Relaxed structures from a DFT study of N on O's site in InGaZnO4 (P2/m)

They can include metastable forms and reference structures, such as a clean host or a free molecule. Learned potentials proposed many of the starting structures, and made any amorphous part.

A periodic cell (Ga24In24NO95Zn24, charge +1, net moment 2 μB), relaxed in HSE06:
168
Lattice="-6.6269 -7.6318 8.5523 -6.6422 7.5823 -8.6074 -3.3892 -9.5682 -8.6349" pbc="T T T"
O -9.955 -1.947 -14.957
Ga -8.345 -2.92 -14.743
O -13.347 -5.8 -12.826
O -6.706 -5.789 -12.8
O -8.36 -2.922 -12.802
O -9.988 -0.077 -12.815
O -10.006 -5.773 -12.69
O -11.65 -2.907 -12.681
O -8.319 2.807 -12.657
In -11.675 -4.832 -11.69
In -8.364 -4.824 -11.689
In -10.006 -1.97 -11.671
In -6.692 -1.961 -11.678
In -8.335 0.892 -11.66
O -11.706 -6.751 -10.7
O -6.722 -3.879 -10.68
O -8.365 -1.025 -10.672
O -8.37 -6.722 -10.559
O -10.011 -3.869 -10.562
Zn -11.682 -6.736 -8.712
Zn -5.041 -6.714 -8.683
Zn -6.694 -3.859 -8.699
Zn -8.339 -1.005 -8.688
Ga -13.358 -9.62 -8.649
Ga -6.725 -9.595 -8.609
Ga -8.378 -6.731 -8.619
Ga -10.028 -3.871 -8.62
Ga -5.029 -1.005 -8.603
Ga -6.671 1.849 -8.597
Ga -8.318 4.705 -8.585
O -13.395 -7.739 -8.462
O -6.762 -7.704 -8.419
O -8.412 -4.846 -8.41
O -10.068 -1.982 -8.419
O -6.71 3.729 -8.385
O -9.975 -7.658 -8.322
O -11.624 -4.798 -8.325
O -4.984 -4.773 -8.297
O -6.631 -1.924 -8.294
O -8.277 0.932 -8.301
O -13.375 -9.624 -6.494
O -6.733 -9.601 -6.475
O -15.019 -6.768 -6.502
O -8.397 -6.748 -6.462
O -10.051 -3.881 -6.471
O -3.393 -3.868 -6.453
O -11.689 -1.023 -6.453
O -9.956 -9.553 -6.373
O -11.609 -6.693 -6.373
O -13.252 -3.838 -6.359
O -5.046 -1.017 -6.44
O -6.69 1.839 -6.436
O -8.334 4.703 -6.431
O -4.957 -6.673 -6.34
O -6.612 -3.815 -6.33
O -8.265 -0.963 -6.343
O -9.874 1.899 -6.341
O -4.913 4.765 -6.307
Ga -8.336 -10.5 -6.158
Ga -10.001 -7.669 -6.181
Ga -3.344 -7.648 -6.154
Ga -11.642 -4.814 -6.161
Ga -4.996 -4.787 -6.167
Ga -6.651 -1.934 -6.154
Zn -11.675 -10.537 -6.099
Zn -5.027 -10.512 -6.06
Zn -13.319 -7.688 -6.095
Zn -6.681 -7.661 -6.104
Zn -8.34 -4.803 -6.106
Zn -9.976 -1.959 -6.063
Ga -8.274 0.913 -6.128
Zn -3.364 -1.953 -6.02
Zn -5.009 0.909 -6.024
Zn -6.631 3.777 -6.042
O -8.352 -10.524 -4.217
O -10.013 -7.685 -4.235
O -11.642 -4.825 -4.216
O -4.994 -4.788 -4.221
O -13.301 -1.963 -4.214
O -6.661 -1.921 -4.204
O -8.312 0.911 -4.188
O -9.997 -13.401 -4.131
O -11.641 -10.536 -4.117
O -13.292 -7.673 -4.112
O -6.657 -7.664 -4.117
O -8.321 -4.787 -4.117
O -9.948 -1.944 -4.076
O -11.612 0.915 -4.098
O -3.327 -1.923 -4.036
O -4.971 0.936 -4.042
In -8.35 -6.724 -3.173
In -4.995 -6.708 -3.165
In -6.66 -3.828 -3.167
In -11.678 -12.447 -3.12
In -8.347 -12.431 -3.097
In -10.003 -9.582 -3.097
In -6.684 -9.559 -3.081
In -11.649 -6.728 -3.097
In -13.295 -3.877 -3.106
In -9.977 -3.867 -3.082
In -11.629 -1.017 -3.082
In -8.311 -0.994 -3.064
In -9.954 1.865 -3.066
In -6.646 1.877 -3.056
In -3.348 -3.841 -3.049
In -4.998 -0.981 -3.042
In -1.684 -0.984 -3.005
In -3.34 1.886 -3.011
O -11.695 -14.356 -2.116
O -6.709 -11.475 -2.092
O -8.356 -8.605 -2.094
O -9.98 -5.792 -2.093
O -3.396 -5.767 -2.062
O -6.656 -5.747 -2.072
O -11.65 -2.934 -2.09
O -5.046 -2.92 -2.06
O -6.675 -0.044 -2.059
O -8.36 -14.341 -1.996
O -10.004 -11.496 -1.999
O -11.653 -8.635 -1.993
O -13.296 -5.777 -1.986
O -9.967 -0.044 -1.964
O -5.024 -8.562 -1.947
O -8.283 -2.924 -1.948
O -1.678 -2.888 -1.921
O -3.339 -0.025 -1.911
Ga -6.667 -5.755 -0.235
Zn -6.685 -11.463 -0.103
Zn -8.33 -8.6 -0.106
Zn -9.961 -5.774 -0.106
Zn -3.333 -5.727 -0.085
Zn -11.62 -2.916 -0.103
Zn -4.98 -2.883 -0.084
Zn -6.643 -0.029 -0.075
Ga -8.359 -14.342 -0.043
Ga -10.005 -11.486 -0.049
Ga -5.036 -8.598 -0.012
Ga -8.319 -2.918 -0.012
O -8.396 -12.461 0.143
O -10.041 -9.602 0.137
O -11.684 -6.756 0.148
O -9.959 -15.266 0.249
O -8.358 -1.037 0.185
O -1.719 -0.998 0.206
O -6.628 -9.52 0.298
O -5.117 -6.684 0.272
O -8.191 -6.637 0.332
O -6.7 -3.948 0.274
O -9.911 -3.84 0.295
O -3.281 -3.799 0.322
O -11.561 -0.981 0.285
O -4.939 -0.952 0.313
O -8.328 -2.922 2.146
O -8.281 -8.589 2.241
O -9.924 -5.735 2.237
O -4.89 -2.813 2.27
N -6.696 -5.773 2.434
Zn -8.322 -12.419 2.516
Ga -6.649 -9.543 2.454
Ga -8.38 -6.745 2.512
Zn -4.875 -6.694 2.543
Ga -9.937 -3.844 2.45
Ga -3.284 -3.798 2.479
Zn -6.589 -3.731 2.538
O -8.339 -6.722 4.44
In -6.64 -5.741 5.552
O -6.649 -7.657 6.522
Zn -6.626 -7.642 8.514

A periodic cell (Ga24In24NO95Zn24, charge +3, net moment 2 μB), relaxed in HSE06:
168
Lattice="-6.6269 -7.6318 8.5523 -6.6422 7.5823 -8.6074 -3.3892 -9.5682 -8.6349" pbc="T T T"
O -9.944 -1.945 -14.95
Ga -8.295 -2.947 -14.587
O -13.333 -5.782 -12.825
O -6.717 -5.757 -12.79
O -10 -5.755 -12.674
O -8.376 -2.898 -12.721
O -9.986 -0.091 -12.714
O -8.323 2.762 -12.698
O -11.611 -2.89 -12.627
In -11.671 -4.84 -11.664
In -8.361 -4.833 -11.637
In -6.687 -1.924 -11.62
In -8.318 0.906 -11.578
In -10.006 -1.982 -11.523
O -11.697 -6.754 -10.689
O -6.727 -3.855 -10.652
O -8.366 -6.736 -10.552
O -8.354 -1.007 -10.609
O -10.014 -3.892 -10.508
Zn -5.167 -6.648 -8.797
Ga -14.848 -6.671 -8.743
Zn -11.648 -6.726 -8.711
Zn -6.702 -3.844 -8.673
Ga -8.385 -6.742 -8.615
Ga -10.029 -3.885 -8.569
Zn -8.333 -0.992 -8.621
Ga -5.027 -0.977 -8.586
Ga -6.671 1.856 -8.571
O -13.36 -7.75 -8.483
O -6.76 -7.728 -8.47
O -8.406 -4.862 -8.403
O -10.076 -1.984 -8.398
O -6.719 3.743 -8.417
O -9.975 -7.665 -8.309
O -11.65 -4.794 -8.29
O -4.969 -4.786 -8.326
O -6.617 -1.918 -8.292
O -8.287 0.957 -8.284
Zn -6.668 7.132 -8.225
O -15.149 -6.863 -6.703
O -13.415 -9.629 -6.517
O -6.703 -9.627 -6.526
O -8.37 -6.777 -6.476
O -4.877 -6.756 -6.506
O -10.039 -3.906 -6.475
O -3.396 -3.892 -6.484
O -9.952 -9.56 -6.381
O -11.629 -6.701 -6.368
O -6.591 -3.834 -6.363
O -11.68 -1.033 -6.387
O -8.252 -0.954 -6.359
O -5.058 -0.995 -6.447
O -6.701 1.86 -6.43
O -8.344 4.711 -6.449
O -13.257 -3.812 -6.266
O -9.931 1.885 -6.293
O -4.924 4.789 -6.301
Ga -8.336 -10.516 -6.182
Ga -9.999 -7.676 -6.189
Ga -11.646 -4.815 -6.153
Ga -4.986 -4.826 -6.199
Ga -6.64 -1.939 -6.16
Zn -11.674 -10.527 -6.101
Zn -13.344 -7.693 -6.111
Zn -6.66 -7.691 -6.115
Zn -8.319 -4.825 -6.112
Zn -9.95 -1.969 -6.1
Zn -3.37 -1.943 -6.108
Ga -8.298 0.928 -6.121
Zn -4.994 0.932 -6.03
Zn -6.644 3.788 -6.02
Zn -5.101 -10.57 -5.933
Ga -3.358 -7.67 -5.934
O -5.009 -4.873 -4.26
O -9.991 -13.157 -4.17
O -8.316 -10.467 -4.237
O -10.009 -7.67 -4.247
O -11.636 -4.821 -4.21
O -6.664 -1.951 -4.217
O -8.321 0.91 -4.183
O -11.668 -10.466 -4.116
O -13.334 -7.656 -4.128
O -6.616 -7.658 -4.134
O -8.299 -4.809 -4.129
O -9.87 -1.998 -4.115
O -3.422 -1.997 -4.118
O -11.663 0.85 -3.958
O -4.972 0.933 -4.045
In -8.337 -6.728 -3.183
In -6.663 -3.851 -3.158
In -11.486 -1.082 -3.166
In -1.836 -1.068 -3.156
In -11.688 -12.365 -3.118
In -8.324 -12.353 -3.115
In -9.997 -9.551 -3.114
In -6.676 -9.537 -3.073
In -11.649 -6.723 -3.113
In -5.02 -6.713 -3.065
In -13.297 -3.888 -3.128
In -9.946 -3.9 -3.082
In -3.383 -3.895 -3.108
In -8.279 -1.004 -3.067
In -5.033 -0.998 -3.07
In -9.952 1.878 -3.063
In -6.646 1.877 -3.067
In -3.346 1.894 -3.033
O -11.665 -14.315 -2.212
O -6.688 -11.44 -2.083
O -8.346 -8.588 -2.095
O -9.972 -5.806 -2.095
O -11.644 -2.92 -2.126
O -5.042 -2.945 -2.087
O -6.668 -0.043 -2.064
O -8.312 -14.235 -2.032
O -9.988 -11.428 -1.975
O -11.643 -8.602 -1.979
O -13.284 -5.763 -1.975
O -6.676 -5.755 -2.029
O -3.397 -5.764 -2.044
O -8.29 -2.929 -1.951
O -1.701 -2.902 -1.993
O -9.954 -0.059 -1.987
O -3.332 -0.059 -1.956
O -5.035 -8.569 -1.901
N -9.97 -15.539 -0.424
Ga -6.672 -5.744 -0.172
Ga -9.995 -11.458 -0.053
Zn -6.657 -11.41 -0.115
Zn -8.324 -8.582 -0.121
Zn -9.949 -5.79 -0.112
Zn -3.365 -5.752 -0.054
Zn -11.593 -2.983 -0.134
Zn -4.994 -2.894 -0.103
Zn -6.65 -0.035 -0.079
Ga -5.039 -8.587 0.037
Ga -1.715 -2.951 -0.038
Ga -8.331 -2.914 -0.009
Ga -9.963 -0.069 -0.041
Ga -3.351 -0.05 -0.018
O -1.749 -1.069 0.066
O -8.356 -12.422 0.175
O -10.027 -9.572 0.183
O -11.678 -6.73 0.173
O -11.532 -1.04 0.155
O -8.363 -1.029 0.171
O -6.639 -9.499 0.348
O -5.124 -6.693 0.279
O -9.913 -3.87 0.294
O -6.71 -3.927 0.252
O -3.301 -3.827 0.313
O -4.943 -0.959 0.289
O -8.191 -6.646 0.389
O -8.367 -2.885 2.12
O -8.263 -8.569 2.34
O -9.884 -5.726 2.307
O -4.892 -2.819 2.251
Zn -8.328 -12.441 2.472
Ga -6.65 -9.519 2.47
Ga -8.286 -6.692 2.47
Ga -9.937 -3.84 2.462
Zn -6.632 -3.76 2.452
Ga -3.302 -3.807 2.48
Zn -4.993 -6.678 2.557
O -6.71 -5.73 2.629
O -6.653 -9.437 4.51
O -8.321 -6.786 4.509
In -6.685 -5.549 5.102
O -6.591 -6.72 7.225

A periodic cell (Ga24In24NO95Zn24, charge +5), relaxed in HSE06:
168
Lattice="-6.6269 -7.6318 8.5523 -6.6422 7.5823 -8.6074 -3.3892 -9.5682 -8.6349" pbc="T T T"
O -9.836 -2.04 -15.101
Ga -8.369 -2.937 -14.423
O -9.982 -0.158 -12.846
O -11.598 -2.916 -12.735
O -8.417 2.694 -12.72
O -9.951 -5.733 -12.609
O -6.729 -5.745 -12.626
O -8.339 -2.97 -12.619
In -11.659 -4.784 -11.674
In -8.383 0.828 -11.653
In -10.017 -1.983 -11.634
In -6.658 -1.959 -11.503
In -8.368 -4.841 -11.415
O -11.73 -6.746 -10.74
O -8.397 -1.042 -10.608
O -8.387 -6.778 -10.478
O -6.699 -3.87 -10.541
O -10.053 -3.838 -10.47
Zn -11.632 -6.665 -8.766
Ga -14.97 -6.746 -8.678
Zn -8.36 -1.008 -8.651
Ga -6.755 -9.594 -8.597
Zn -5.045 -6.712 -8.634
Zn -6.686 -3.862 -8.565
Ga -6.69 1.829 -8.61
Ga -8.396 -6.749 -8.53
Ga -10.037 -3.864 -8.533
Ga -5.006 -0.971 -8.538
O -6.687 3.735 -8.549
O -13.315 -7.685 -8.431
O -6.764 -7.717 -8.388
O -8.439 -4.852 -8.4
O -10.027 -7.663 -8.281
O -11.63 -4.789 -8.253
O -4.952 -4.788 -8.287
O -10.118 -1.949 -8.289
Ga -13.082 -9.451 -8.196
O -6.646 -1.88 -8.242
O -8.29 0.924 -8.245
O -6.727 -9.644 -6.481
O -15.002 -6.821 -6.535
O -8.406 -6.768 -6.456
O -5.025 -0.963 -6.457
O -8.291 4.69 -6.519
O -13.433 -9.674 -6.396
O -4.92 -6.719 -6.374
O -10.029 -3.887 -6.392
O -3.396 -3.857 -6.448
O -6.6 -3.84 -6.377
O -6.707 1.891 -6.422
O -9.988 -9.562 -6.334
O -13.259 -3.874 -6.296
O -9.896 1.935 -6.296
O -4.866 4.811 -6.329
Ga -8.36 -10.522 -6.173
Ga -3.318 -7.7 -6.171
O -11.603 -6.651 -6.201
Ga -4.977 -4.817 -6.169
Ga -6.608 -1.941 -6.191
O -8.269 -0.964 -6.185
Ga -8.304 0.939 -6.165
Zn -5.006 -10.533 -6.103
Ga -10.007 -7.68 -6.11
Zn -6.672 -7.688 -6.11
Ga -11.634 -4.783 -6.098
Zn -8.308 -4.831 -6.052
Zn -9.979 -1.961 -6.089
Zn -13.319 -7.584 -5.953
Zn -3.344 -1.922 -6.042
O -11.747 -1.03 -5.996
Zn -4.988 0.964 -6.033
Zn -11.593 -10.63 -5.949
Zn -6.699 3.763 -5.893
O -6.671 -13.227 -4.294
O -6.541 -1.995 -4.266
O -8.367 -10.518 -4.233
O -9.995 -7.692 -4.179
O -4.997 -4.832 -4.23
O -8.363 0.913 -4.169
O -10.031 -13.332 -4.107
O -6.645 -7.667 -4.133
O -8.241 -4.824 -4.076
O -3.326 -1.934 -4.061
O -11.564 1.073 -4.13
O -11.667 -10.547 -4.022
O -13.29 -7.713 -4.029
O -11.628 -4.661 -4.037
O -4.952 0.969 -4.048
O -10.028 -1.982 -3.924
In -11.829 -0.936 -3.802
In -8.174 -1.053 -3.348
In -9.938 2.069 -3.285
In -6.689 -9.583 -3.178
In -5.007 -6.72 -3.163
In -13.473 -4.005 -3.197
In -8.361 -12.386 -3.109
In -9.988 -9.57 -3.051
In -8.291 -6.758 -3.092
In -11.632 -6.732 -3.065
In -6.589 -3.887 -3.081
In -3.379 -3.863 -3.085
In -4.971 -0.982 -3.069
In -11.647 -12.433 -2.956
In -9.818 -3.92 -3.008
In -1.73 -0.975 -3.045
In -6.627 1.878 -3.033
In -3.325 1.871 -2.96
O -11.675 -14.396 -2.068
O -6.695 -11.453 -2.095
O -8.302 -8.655 -2.078
O -9.966 -5.826 -2.106
O -3.402 -5.798 -2.071
O -4.997 -2.904 -2.064
O -8.189 -2.803 -2.057
O -6.707 -0.063 -2.125
O -8.293 -14.333 -2.014
O -5.029 -8.607 -2.019
O -13.333 -5.796 -1.997
O -6.626 -5.788 -1.95
O -1.681 -2.918 -1.953
O -9.968 -11.471 -1.945
O -11.631 -8.615 -1.923
O -3.33 -0.029 -1.911
O -10.059 -0.199 -1.701
N -10.96 -0.999 -1.5
O -9.967 -3.732 -0.331
O -11.284 -1.054 -0.273
Ga -5.028 -8.595 -0.173
Zn -0.225 0.11 -0.221
Zn -6.67 -11.465 -0.126
Zn -8.322 -8.606 -0.106
Zn -9.962 -5.745 -0.117
Zn -3.352 -5.739 -0.111
Ga -8.315 -2.88 -0.103
Zn -5.016 -2.878 -0.085
Zn -6.6 0 -0.141
Ga -9.988 -11.471 -0.004
Ga -6.689 -5.753 -0.024
Ga -1.69 -2.89 -0.019
O -9.915 -15.292 0.207
O -8.368 -12.461 0.177
O -10.023 -9.591 0.177
O -11.692 -6.702 0.166
O -6.748 -3.867 0.162
O -8.297 -1.001 0.193
O -1.731 -1.001 0.159
O -5.065 -6.777 0.272
O -8.284 -6.672 0.306
O -3.29 -3.806 0.306
Zn -11.622 -3.171 0.289
O -4.959 -0.938 0.308
O -6.551 -9.508 0.372
O -6.714 -5.724 2.134
O -8.454 -2.931 2.063
O -9.913 -5.596 2.181
O -4.95 -2.831 2.227
O -8.261 -8.55 2.255
Zn -8.35 -12.452 2.45
Ga -6.705 -9.583 2.369
Ga -8.304 -6.662 2.432
Zn -4.988 -6.599 2.408
Ga -3.307 -3.756 2.39
Zn -6.665 -3.803 2.529
Ga -9.911 -3.829 2.738
O -6.811 -9.71 4.416
O -8.316 -6.673 4.38
In -6.643 -5.681 5.501
O -6.59 -7.689 6.384

A periodic cell (Ga24In24NO95Zn24, charge -1), relaxed in HSE06:
168
Lattice="-6.6269 -7.6318 8.5523 -6.6422 7.5823 -8.6074 -3.3892 -9.5682 -8.6349" pbc="T T T"
O -9.961 -1.941 -14.936
Ga -8.353 -2.917 -14.736
O -13.308 -5.823 -12.808
O -6.762 -5.807 -12.77
O -8.359 -2.922 -12.79
O -10.003 -0.067 -12.797
O -10.007 -5.783 -12.674
O -11.649 -2.925 -12.684
O -8.31 2.813 -12.666
In -11.679 -4.845 -11.684
In -8.365 -4.831 -11.665
In -10.009 -1.972 -11.681
In -6.691 -1.957 -11.657
In -8.341 0.898 -11.663
O -11.697 -6.766 -10.68
O -6.706 -3.885 -10.681
O -8.367 -1.023 -10.668
O -10.012 -3.877 -10.558
O -8.376 -6.741 -10.545
Zn -11.676 -6.753 -8.698
Zn -5.034 -6.715 -8.722
Zn -6.682 -3.865 -8.699
Zn -8.341 -1 -8.681
Ga -13.355 -9.626 -8.64
Ga -6.723 -9.598 -8.611
Ga -8.373 -6.745 -8.609
Ga -10.02 -3.881 -8.616
Ga -5.029 -0.994 -8.589
Ga -6.679 1.856 -8.593
O -13.403 -7.736 -8.457
O -6.75 -7.706 -8.426
O -8.406 -4.856 -8.419
O -10.056 -1.999 -8.421
O -6.713 3.735 -8.4
O -9.97 -7.675 -8.311
O -11.621 -4.807 -8.323
O -4.979 -4.784 -8.297
O -6.631 -1.924 -8.3
O -8.282 0.938 -8.301
O -13.391 -9.612 -6.486
O -6.727 -9.591 -6.463
O -15.025 -6.769 -6.484
O -8.389 -6.75 -6.466
O -10.039 -3.897 -6.467
O -11.685 -1.053 -6.468
O -9.947 -9.553 -6.354
O -11.603 -6.7 -6.366
O -3.403 -3.868 -6.437
O -13.25 -3.847 -6.363
O -5.05 -1.011 -6.443
O -6.7 1.841 -6.431
O -8.33 4.698 -6.429
O -4.962 -6.672 -6.335
O -6.611 -3.818 -6.349
O -8.262 -0.961 -6.345
O -9.904 1.893 -6.339
O -4.944 4.772 -6.301
Ga -8.327 -10.52 -6.156
Ga -9.988 -7.676 -6.158
Ga -11.64 -4.817 -6.163
Zn -11.677 -10.534 -6.094
Zn -5.031 -10.519 -6.064
Zn -13.326 -7.684 -6.088
Zn -6.675 -7.661 -6.072
Ga -3.352 -7.643 -6.139
Zn -8.327 -4.811 -6.077
Ga -4.999 -4.792 -6.143
Zn -9.98 -1.957 -6.075
Ga -6.65 -1.937 -6.141
Ga -8.299 0.922 -6.13
Zn -3.347 -1.938 -6.044
Zn -4.991 0.926 -6.035
Zn -6.641 3.775 -6.026
O -9.99 -13.379 -4.161
O -8.345 -10.491 -4.202
O -9.999 -7.664 -4.215
O -11.646 -4.821 -4.221
O -5.009 -4.797 -4.203
O -13.294 -1.968 -4.219
O -6.66 -1.94 -4.205
O -8.303 0.909 -4.187
O -11.644 -10.488 -4.096
O -13.291 -7.666 -4.103
O -6.655 -7.659 -4.09
O -8.307 -4.796 -4.098
O -9.961 -1.938 -4.096
O -3.313 -1.914 -4.063
O -11.568 0.897 -4.073
O -4.977 0.932 -4.049
In -11.671 -12.452 -3.198
In -8.356 -12.437 -3.164
In -9.998 -9.574 -3.083
In -6.684 -9.566 -3.077
In -11.645 -6.72 -3.091
In -8.329 -6.711 -3.092
In -5.014 -6.701 -3.083
In -13.296 -3.868 -3.102
In -9.978 -3.856 -3.096
In -6.66 -3.847 -3.072
In -3.344 -3.833 -3.069
In -11.626 -1.005 -3.081
In -8.311 -0.995 -3.083
In -4.993 -0.983 -3.062
In -9.955 1.858 -3.052
In -1.679 -0.969 -3.036
In -6.643 1.866 -3.045
In -3.333 1.879 -3.022
O -11.683 -14.358 -2.147
O -6.72 -11.494 -2.1
O -8.357 -8.618 -2.08
O -10.001 -5.768 -2.084
O -3.373 -5.75 -2.064
O -11.653 -2.923 -2.093
O -5.005 -2.893 -2.097
O -6.67 -0.056 -2.056
O -8.365 -14.335 -2.004
O -10.003 -11.494 -2.006
O -11.652 -8.616 -1.975
O -5.014 -8.606 -1.958
O -13.299 -5.771 -1.986
O -6.665 -5.765 -1.997
O -8.326 -2.891 -1.999
O -1.675 -2.872 -1.932
O -9.953 -0.052 -1.949
O -3.336 -0.026 -1.916
Ga -8.368 -14.344 -0.071
Ga -10.012 -11.492 -0.072
Zn -6.688 -11.475 -0.118
Zn -8.326 -8.602 -0.093
Zn -9.952 -5.74 -0.087
Zn -3.364 -5.72 -0.069
Zn -11.615 -2.908 -0.1
Zn -5.048 -2.916 -0.085
Zn -6.639 -0.06 -0.064
Ga -5.031 -8.601 -0.01
Ga -6.67 -5.694 -0.036
Ga -8.268 -2.929 -0.041
Ga -1.685 -2.876 0.016
O -10.049 -9.612 0.147
O -8.404 -12.466 0.16
O -11.69 -6.742 0.159
O -5.075 -6.727 0.192
O -8.366 -1.035 0.206
O -1.712 -0.993 0.211
O -9.962 -15.264 0.26
O -6.623 -9.542 0.278
O -8.25 -6.675 0.302
N -6.688 -3.859 0.315
O -9.909 -3.799 0.302
O -3.283 -3.782 0.319
O -11.575 -0.968 0.285
O -4.922 -0.956 0.329
O -8.263 -8.59 2.235
O -9.91 -5.719 2.242
O -6.692 -5.841 2.311
O -8.405 -2.878 2.325
Ga -6.646 -9.546 2.446
Zn -6.642 -3.834 2.391
O -4.854 -2.806 2.393
Zn -8.328 -12.418 2.503
Ga -8.297 -6.703 2.455
Zn -4.978 -6.694 2.539
Ga -9.955 -3.832 2.461
Ga -3.291 -3.803 2.48
O -8.349 -6.723 4.409
In -6.638 -5.73 5.436
O -6.659 -7.636 6.501
Zn -6.63 -7.628 8.484

A periodic cell (Ga24In24NO95Zn24, charge +4, net moment 1 μB), relaxed in HSE06:
168
Lattice="-6.6269 -7.6318 8.5523 -6.6422 7.5823 -8.6074 -3.3892 -9.5682 -8.6349" pbc="T T T"
O -9.84 -2.037 -15.076
Ga -8.355 -2.929 -14.433
O -9.989 -0.155 -12.841
O -11.601 -2.923 -12.725
O -8.424 2.701 -12.717
O -9.955 -5.735 -12.609
O -6.745 -5.745 -12.645
O -8.336 -2.961 -12.623
In -11.665 -4.798 -11.671
In -8.381 0.829 -11.658
In -10.017 -1.983 -11.631
In -6.657 -1.952 -11.516
In -8.368 -4.839 -11.428
O -11.724 -6.751 -10.716
O -6.695 -3.866 -10.556
O -8.394 -1.036 -10.605
O -8.386 -6.771 -10.479
O -10.051 -3.841 -10.471
Ga -14.974 -6.755 -8.661
Zn -11.639 -6.681 -8.739
Ga -6.727 -9.596 -8.598
Zn -5.033 -6.724 -8.646
Zn -6.68 -3.858 -8.577
Zn -8.353 -0.992 -8.634
Ga -6.675 1.858 -8.61
O -6.661 3.766 -8.551
Ga -8.385 -6.747 -8.533
Ga -10.036 -3.863 -8.532
Ga -5.011 -0.972 -8.548
O -13.321 -7.692 -8.403
O -6.756 -7.718 -8.388
O -8.431 -4.848 -8.402
Ga -13.15 -9.507 -8.325
O -10.013 -7.657 -8.268
O -11.63 -4.791 -8.254
O -4.955 -4.793 -8.282
O -10.119 -1.949 -8.295
O -6.637 -1.887 -8.255
O -8.274 0.95 -8.264
O -13.448 -9.678 -6.465
O -6.711 -9.641 -6.47
O -15.008 -6.814 -6.524
O -8.392 -6.759 -6.454
O -8.292 4.685 -6.502
O -4.923 -6.712 -6.361
O -10.028 -3.889 -6.402
O -3.399 -3.854 -6.445
O -6.598 -3.826 -6.367
O -5.035 -0.965 -6.447
O -6.704 1.9 -6.425
O -9.962 -9.553 -6.32
O -13.261 -3.869 -6.298
O -8.27 -0.95 -6.259
O -9.897 1.926 -6.316
O -4.878 4.818 -6.33
Ga -8.343 -10.525 -6.171
Ga -3.322 -7.701 -6.175
O -11.597 -6.652 -6.204
Ga -4.98 -4.811 -6.166
Ga -6.622 -1.929 -6.172
Ga -8.299 0.945 -6.157
Zn -4.994 -10.534 -6.101
Ga -9.995 -7.672 -6.114
Zn -6.665 -7.686 -6.104
Ga -11.635 -4.783 -6.104
Zn -8.304 -4.824 -6.057
Zn -9.977 -1.955 -6.075
Zn -11.611 -10.608 -6.013
Zn -13.312 -7.625 -6.004
Zn -3.351 -1.921 -6.042
O -11.746 -1.028 -5.968
Zn -4.995 0.962 -6.03
Zn -6.676 3.776 -5.904
O -6.671 -13.273 -4.266
O -8.357 -10.527 -4.227
O -9.988 -7.681 -4.178
O -5.005 -4.823 -4.224
O -6.595 -1.967 -4.241
O -8.353 0.911 -4.167
O -10.024 -13.337 -4.105
O -11.67 -10.537 -4.059
O -13.292 -7.71 -4.055
O -6.649 -7.666 -4.123
O -8.239 -4.828 -4.08
O -11.634 -4.661 -4.051
O -3.343 -1.932 -4.059
O -11.568 1.07 -4.119
O -9.998 -1.998 -3.983
O -4.967 0.968 -4.044
In -11.814 -0.938 -3.72
In -6.688 -9.585 -3.17
In -5.01 -6.715 -3.158
In -13.477 -3.998 -3.196
In -8.222 -1.031 -3.235
In -9.946 2.015 -3.208
In -8.357 -12.4 -3.101
In -9.989 -9.573 -3.073
In -8.294 -6.752 -3.076
In -11.634 -6.726 -3.079
In -6.601 -3.875 -3.079
In -3.385 -3.86 -3.074
In -4.992 -0.978 -3.063
In -11.654 -12.426 -2.994
In -9.823 -3.908 -3.038
In -1.747 -0.968 -3.049
In -6.633 1.877 -3.028
In -3.333 1.875 -2.967
O -11.689 -14.375 -2.078
O -6.696 -11.456 -2.086
O -8.309 -8.656 -2.076
O -9.976 -5.8 -2.107
O -3.404 -5.797 -2.068
O -5.009 -2.9 -2.059
O -6.698 -0.052 -2.085
O -8.309 -14.33 -1.994
O -9.977 -11.468 -1.954
O -5.032 -8.607 -2.015
O -13.326 -5.786 -2.005
O -1.693 -2.919 -1.953
O -8.207 -2.833 -2.026
O -11.627 -8.612 -1.938
O -6.629 -5.784 -1.944
O -3.347 -0.027 -1.91
O -9.933 -0.194 -1.741
N -10.898 -1.083 -1.618
O -11.361 -1.003 -0.334
Ga -5.027 -8.595 -0.168
O -9.959 -3.75 -0.216
Zn -6.673 -11.463 -0.114
Zn -8.323 -8.608 -0.101
Zn -9.973 -5.734 -0.106
Zn -3.347 -5.734 -0.1
Ga -8.317 -2.889 -0.071
Zn -5.007 -2.878 -0.076
Zn -6.598 -0.006 -0.099
Ga -9.994 -11.472 -0.012
Ga -6.687 -5.754 -0.012
Ga -1.681 -2.883 -0.015
O -9.919 -15.305 0.22
O -8.375 -12.46 0.179
O -10.029 -9.591 0.178
O -11.694 -6.709 0.16
O -6.734 -3.869 0.179
Zn -11.615 -3.017 0.24
O -1.699 -0.995 0.162
O -5.063 -6.778 0.275
O -8.288 -6.674 0.304
O -3.282 -3.798 0.308
O -8.278 -1.019 0.274
O -4.937 -0.94 0.324
O -6.551 -9.504 0.381
O -6.714 -5.735 2.137
O -8.438 -2.951 2.097
O -9.925 -5.613 2.187
O -4.935 -2.837 2.246
O -8.263 -8.555 2.261
Ga -6.696 -9.574 2.394
Ga -8.312 -6.662 2.433
Zn -4.987 -6.612 2.434
Ga -3.299 -3.77 2.416
Zn -8.352 -12.45 2.453
Zn -6.657 -3.81 2.534
Ga -9.926 -3.833 2.708
O -6.802 -9.705 4.43
O -8.345 -6.661 4.368
In -6.658 -5.683 5.501
O -6.669 -7.657 6.359
Zn -6.73 -7.577 8.322
